Orthorhombic HfTiNb8 from first principles

This crystal was modelled from TiNb4 (Fmmm; itself a constructed crystal) by replacing 50% of the Ti by Hf in an ordered pattern.

Structure relaxed by r2SCAN in our DFT code. Relaxed separately: the hybrid HSE06 (our DFT code), PBEsol (our DFT code) and the machine-learned potential PET-MAD-S 1.6.

Computing times, on virtual CPUs of a shared AMD EPYC server
Method | k-points | One run
r2SCAN (our DFT code) | 9×7×7 | 2.1 min on 1 CPU
r2SCAN (VASP) | 9×7×7 | not given
PBEsol (our DFT code) | 9×7×7 | 71 s on 1 CPU
r2SCAN+SOC (our DFT code) | 9×7×7 | 96 s on 4 CPUs
HSE06 (our DFT code) | 9×7×7 | 64 s on 16 CPUs
PET-MAD-S 1.6 | n/a | under 1 s on 1 CPU
One run is the wall time to compute the 10-atom cell from scratch, at fixed geometry with those k-points, plus any analysis of its bands, orbitals and charges, which differs between methods.

HSE06 tends to make a metal's bands too wide and its moments too large, so a GGA is often nearer to measurement. The density of states is a broadened average over interpolated bands, and can be 20% or more from the value at the Fermi level itself.

data_HfTiNb8
_symmetry_space_group_name_H-M 'Cmmm'
_symmetry_Int_Tables_number 65
_cell_length_a 4.703
_cell_length_b 23.488
_cell_length_c 3.31
_cell_angle_alpha 90
_cell_angle_beta 90
_cell_angle_gamma 90
loop_
_atom_site_label
_atom_site_fract_x
_atom_site_fract_y
_atom_site_fract_z
Hf1 0 0 0
Ti1 0 0.5 0.5
Nb1 0 0.2996 0.5
Nb2 0 0.2003 0
Nb3 0 0.1039 0.5
Nb4 0 0.3986 0

Formation energy (eV/atom): r2SCAN gives 0.034, HSE06 gives 0.059, PBEsol gives 0.025, PET-MAD-S 1.6 gives 0.029
Volume per atom (Å³): r2SCAN gives 18.28, HSE06 gives 18.21, PBEsol gives 17.73, PET-MAD-S 1.6 gives 18.48
Bulk modulus (GPa): PBEsol gives 164, PET-MAD-S 1.6 gives 112
Density of states within 0.4 eV of E_F (states/eV per atom): r2SCAN gives 1.43, HSE06 gives 1.17, PBEsol gives 1.45

It has no band gap in r2SCAN, and the states at the Fermi level are mainly Nb d. It has none in HSE06 either.

At 0 K, PBEsol finds no imaginary vibration at the zone centre, though PET-MAD-S 1.6 finds it unstable, with imaginary vibration in a supercell of 80 atoms (down to 37i cm⁻¹). In r2SCAN it is unstable against its elements.